Relaxed structures: P42/mnm IrO2(110) on P41212 SiO2(001)

5 cells of IrO2(110) on 4 of SiO2(001), with [1-11] along [110]; the film is strained by −0.8% and −0.9% in the plane and +0.5% along its normal. The learned potential PET-MAD placed the film on the substrate, for up to three pairs of terminations. DFT then relaxed up to 6 Å on each side of the interface, with the rest of the substrate held and the rest of the film rigid, and the same atoms of each slab alone.

The strained slab of P42/mnm IrO2(110) alone (40 Ir and 80 O atoms), relaxed in r2SCAN+rVV10:
120
Lattice="4.9536 4.9536 0 -9.9073 9.9073 0 0 0 25.6" pbc="T T F"
O 2.78 3.728 6.82
O -0.192 4.718 6.821
O -3.164 5.709 6.82
O -6.136 6.7 6.82
O -4.155 12.644 6.821
O -0.077 0.12 7.974
O 0.685 2.391 7.989
O -2.287 3.381 7.989
Ir 1.296 4.228 7.996
Ir -1.677 5.219 7.996
O 1.905 6.065 7.975
Ir -4.649 6.21 7.996
O -1.068 7.055 7.974
O -4.04 8.046 7.974
O -7.012 9.037 7.974
O -0.305 9.326 7.989
O -3.278 10.317 7.989
O -6.25 11.307 7.989
Ir -2.667 12.154 7.996
Ir -5.64 13.145 7.996
Ir -1.181 1.753 8.08
Ir 0.8 7.697 8.08
Ir -2.172 8.688 8.08
Ir -5.144 9.679 8.08
Ir -8.116 10.67 8.08
O 2.777 3.719 9.238
O -0.195 4.71 9.238
O -3.167 5.701 9.238
O -6.14 6.691 9.238
O -4.158 12.636 9.238
O -1.213 1.657 9.994
O 0.768 7.601 9.994
O -2.204 8.592 9.994
O -5.176 9.582 9.994
O -8.148 10.573 9.994
Ir 0.29 1.212 11.21
O 0.9 3.047 11.178
Ir 2.768 3.69 11.192
O -2.072 4.038 11.178
Ir -0.204 4.681 11.192
O 1.662 5.32 11.211
Ir -3.176 5.672 11.192
O -1.31 6.31 11.212
Ir -6.149 6.662 11.192
Ir 2.272 7.156 11.21
O -4.282 7.301 11.211
Ir -0.701 8.147 11.21
O -7.254 8.292 11.212
Ir -3.673 9.138 11.21
O -0.091 9.982 11.178
Ir -6.645 10.128 11.21
O -3.063 10.973 11.178
O -6.035 11.964 11.179
Ir -4.167 12.607 11.192
O -5.273 14.236 11.212
O -1.194 1.71 12.431
O 0.787 7.655 12.431
O -2.185 8.646 12.431
O -5.157 9.636 12.431
O -8.13 10.627 12.431
O 2.77 3.694 13.167
O -0.203 4.684 13.167
O -3.175 5.675 13.167
O -6.147 6.666 13.167
O -4.165 12.61 13.167
Ir -1.192 1.711 14.399
O 0.674 2.357 14.391
O -2.298 3.348 14.391
Ir 1.283 4.187 14.395
O 4.866 5.025 14.415
Ir -1.689 5.178 14.395
O 1.893 6.015 14.415
Ir -4.662 6.169 14.395
O -1.079 7.006 14.415
Ir 0.79 7.655 14.399
O -4.051 7.997 14.415
Ir -2.182 8.646 14.399
O -7.023 8.988 14.415
O -0.317 9.292 14.391
Ir -5.154 9.636 14.399
O -3.289 10.283 14.391
Ir -8.127 10.627 14.399
O -6.261 11.274 14.391
Ir -2.68 12.113 14.395
Ir -5.652 13.104 14.395
O 2.761 3.666 15.601
O -0.211 4.657 15.601
O -3.183 5.647 15.601
O -6.155 6.638 15.601
O -4.174 12.582 15.601
O -1.182 1.73 16.349
O 0.799 7.675 16.349
O -2.173 8.666 16.349
O -5.145 9.656 16.349
O -8.117 10.647 16.349
Ir 2.783 3.716 17.522
Ir -0.189 4.707 17.522
Ir -3.161 5.697 17.522
Ir -6.134 6.688 17.522
Ir -4.152 12.632 17.522
Ir 0.306 1.239 17.609
O 1.673 5.344 17.639
O -1.299 6.335 17.639
Ir 2.287 7.183 17.609
O -4.271 7.325 17.639
Ir -0.685 8.174 17.609
O -7.244 8.316 17.639
Ir -3.657 9.164 17.609
Ir -6.629 10.155 17.609
O -5.262 14.26 17.639
O 0.918 3.079 17.653
O -2.054 4.069 17.653
O -5.027 5.06 17.653
O -3.045 11.005 17.653
O -6.017 11.995 17.653
O -1.183 1.727 18.767
O 0.799 7.671 18.767
O -2.174 8.662 18.767
O -5.146 9.653 18.767
O -8.118 10.643 18.767

The interface (40 Ir, 168 O and 44 Si atoms), relaxed in r2SCAN+rVV10:
252
Lattice="4.9536 4.9536 0 -9.9073 9.9073 0 0 0 44.8" pbc="T T F"
O -0.788 1.311 6.888
O -5.742 6.264 6.888
O -0.788 6.264 6.888
O -5.742 11.218 6.888
Si 0.475 0.944 7.632
Si -4.478 5.897 7.632
Si 0.475 5.897 7.632
Si -4.478 10.851 7.632
O -3.851 4.433 7.8
O 1.103 4.433 7.8
O -8.805 9.386 7.8
O -3.851 9.386 7.8
O 1.343 1.916 8.568
O -3.611 6.87 8.568
O 1.343 6.87 8.568
O -3.611 11.824 8.568
Si -3.424 3.457 9.018
Si 1.529 3.457 9.018
Si -8.378 8.41 9.018
Si -3.424 8.41 9.018
O -1.89 3.669 9.455
O 3.064 3.669 9.455
O -6.844 8.622 9.455
O -1.89 8.622 9.455
O 0.587 3.775 10.297
O -4.367 8.728 10.297
O 0.587 8.728 10.297
O -4.367 13.682 10.297
Si -0.953 3.99 10.73
Si -5.907 8.944 10.73
Si -0.953 8.944 10.73
Si -5.907 13.897 10.73
O -1.163 5.529 11.169
O 3.791 5.529 11.169
O -6.117 10.483 11.169
O -1.163 10.483 11.169
O -1.302 3.046 11.989
O -6.256 7.999 11.989
O -1.302 7.999 11.989
O -6.256 12.953 11.989
Si -1.512 1.512 12.438
Si -6.466 6.466 12.438
Si -1.513 6.466 12.438
Si -6.466 11.42 12.438
O -3.046 6.256 12.888
O 1.908 6.256 12.888
O -7.999 11.21 12.888
O -3.046 11.21 12.888
O -0.569 1.174 13.702
O -5.523 6.128 13.702
O -0.569 6.128 13.702
O -5.523 11.082 13.702
Si 0.964 0.964 14.152
Si -3.989 5.918 14.152
Si 0.964 5.918 14.152
Si -3.989 10.872 14.152
O -3.779 4.385 14.602
O 1.174 4.385 14.602
O -8.733 9.338 14.602
O -3.779 9.338 14.602
O 1.302 1.908 15.416
O -3.651 6.862 15.416
O 1.302 6.862 15.416
O -3.651 11.815 15.416
Si -3.441 3.441 15.866
Si 1.513 3.441 15.866
Si -8.395 8.395 15.866
Si -3.441 8.395 15.866
O -1.908 3.651 16.316
O 3.046 3.651 16.316
O -6.862 8.605 16.316
O -1.908 8.605 16.316
O 0.569 3.779 17.13
O -4.385 8.733 17.13
O 0.569 8.733 17.13
O -4.385 13.687 17.13
Si -0.964 3.989 17.58
Si 3.989 3.989 17.58
Si -5.918 8.943 17.58
Si -0.964 8.943 17.58
O -1.174 5.523 18.03
O 3.779 5.523 18.03
O -6.128 10.476 18.03
O -1.174 10.476 18.03
O -1.302 3.046 18.844
O -6.256 7.999 18.844
O -1.302 7.999 18.844
O -6.256 12.953 18.844
Si -1.512 1.512 19.294
Si -6.466 6.466 19.294
Si -1.513 6.466 19.294
Si -6.466 11.42 19.294
O -3.015 5.894 19.561
O 1.879 6.458 19.669
O -8.001 11.145 19.735
O -2.999 11.262 19.947
O -5.473 6.041 20.498
O -0.554 1.16 20.573
O -0.574 6.274 20.604
O -5.551 11.194 20.574
Si -3.937 5.776 20.88
Si 0.992 6.074 20.947
Si 1.001 1.035 21.059
O 1.271 4.495 21.127
Si -4.067 11.023 21.156
O -3.825 4.405 21.728
O -3.32 6.947 21.742
O -4.069 9.5 21.67
O -8.607 9.515 21.752
O 1.414 2.13 22.188
O 1.445 6.892 22.286
O -3.932 12.007 22.43
Si 1.495 3.701 22.502
Si -3.539 8.286 22.555
O -2.007 8.656 22.934
Si 1.44 8.374 22.972
Si -3.665 13.482 23.043
O 2.855 4.22 23.18
O 0.332 4.12 23.502
O -4.598 7.791 23.68
O -2.181 3.839 23.775
O -7.192 8.415 23.796
O -1.228 6.286 23.945
Si -1.249 7.9 24.138
O -4.741 14.076 24.113
Si -0.923 4.733 24.236
O 0.311 8.371 24.16
Si 3.653 4.616 24.526
Si -5.837 8.173 24.633
O 3.633 6.149 25.06
O -2.145 8.43 25.345
O -5.402 9.577 25.299
O 2.93 3.683 25.755
O -0.396 4.637 25.812
O -6.086 6.936 25.777
O -3.196 5.667 25.986
O -4.155 12.526 26.018
Ir -1.225 1.622 27.032
O 0.653 2.291 26.956
O -2.335 3.283 27.021
Ir 1.258 4.137 27.055
O 1.847 5.973 27.098
Ir -4.645 6.172 27.144
O -0.323 9.274 27.15
O -3.28 10.255 27.137
O 4.877 4.973 27.171
Ir -1.773 5.133 27.17
Ir 0.768 7.619 27.194
O -4.046 7.997 27.248
Ir -2.178 8.618 27.23
Ir -5.166 9.627 27.212
Ir -8.142 10.607 27.217
O -6.275 11.241 27.178
Ir -2.696 12.11 27.171
Ir -5.611 13.043 27.163
O -1.109 6.965 27.285
O -7.035 8.98 27.299
O 2.726 3.663 28.311
O -0.216 4.592 28.32
O -3.236 5.604 28.41
O -6.143 6.648 28.371
O -4.176 12.516 28.42
O -1.184 1.758 29.054
O 0.786 7.645 29.116
O -8.125 10.662 29.131
O -2.187 8.683 29.166
O -5.133 9.66 29.171
Ir 0.272 1.22 30.321
O 0.894 3.047 30.327
Ir 2.754 3.69 30.307
O -2.072 4.035 30.334
Ir -0.2 4.673 30.307
O 1.664 5.321 30.296
Ir -3.185 5.664 30.348
O -1.314 6.307 30.316
Ir -6.148 6.662 30.334
Ir 2.285 7.153 30.317
O -4.281 7.303 30.347
Ir -0.709 8.146 30.349
O -7.253 8.296 30.336
O -6.039 11.969 30.348
O -5.281 14.241 30.304
Ir -3.671 9.143 30.366
O -0.097 9.982 30.36
Ir -6.637 10.132 30.351
O -3.061 10.978 30.372
Ir -4.169 12.607 30.351
O -1.198 1.707 31.559
O 0.784 7.652 31.559
O -2.188 8.642 31.559
O -5.161 9.633 31.559
O -8.133 10.624 31.559
O 2.766 3.69 32.295
O -0.206 4.681 32.295
O -3.178 5.672 32.295
O -6.15 6.663 32.295
O -4.169 12.607 32.295
Ir -1.195 1.707 33.528
O 0.671 2.354 33.52
O -2.301 3.345 33.52
Ir 1.28 4.184 33.523
O 4.862 5.022 33.543
Ir -1.693 5.175 33.523
O 1.89 6.012 33.543
Ir -4.665 6.165 33.523
O -1.082 7.003 33.543
Ir 0.787 7.652 33.528
O -4.054 7.994 33.543
Ir -2.185 8.643 33.528
O -7.026 8.984 33.543
O -0.32 9.289 33.52
Ir -5.158 9.633 33.528
O -3.292 10.28 33.52
Ir -8.13 10.624 33.528
O -6.264 11.271 33.52
Ir -2.683 12.11 33.523
Ir -5.655 13.101 33.523
O 2.758 3.663 34.73
O -0.214 4.653 34.73
O -3.186 5.644 34.73
O -6.158 6.635 34.73
O -4.177 12.579 34.73
O -1.185 1.727 35.477
O 0.796 7.672 35.477
O -2.176 8.662 35.477
O -5.148 9.653 35.477
O -8.12 10.644 35.477
Ir 0.303 1.235 36.738
Ir 2.78 3.713 36.65
Ir -0.192 4.703 36.65
Ir -3.165 5.694 36.65
Ir -6.137 6.685 36.65
Ir 2.284 7.18 36.738
Ir -0.688 8.17 36.738
Ir -3.66 9.161 36.738
Ir -6.632 10.152 36.738
Ir -4.155 12.629 36.65
O 0.915 3.075 36.781
O -2.058 4.066 36.781
O -5.03 5.057 36.781
O 1.67 5.34 36.768
O -1.302 6.331 36.768
O -4.275 7.322 36.768
O -7.247 8.313 36.768
O -3.048 11.001 36.781
O -6.021 11.992 36.781
O -5.265 14.257 36.768
O -1.186 1.724 37.896
O 0.795 7.668 37.896
O -2.177 8.659 37.896
O -5.149 9.649 37.896
O -8.121 10.64 37.896
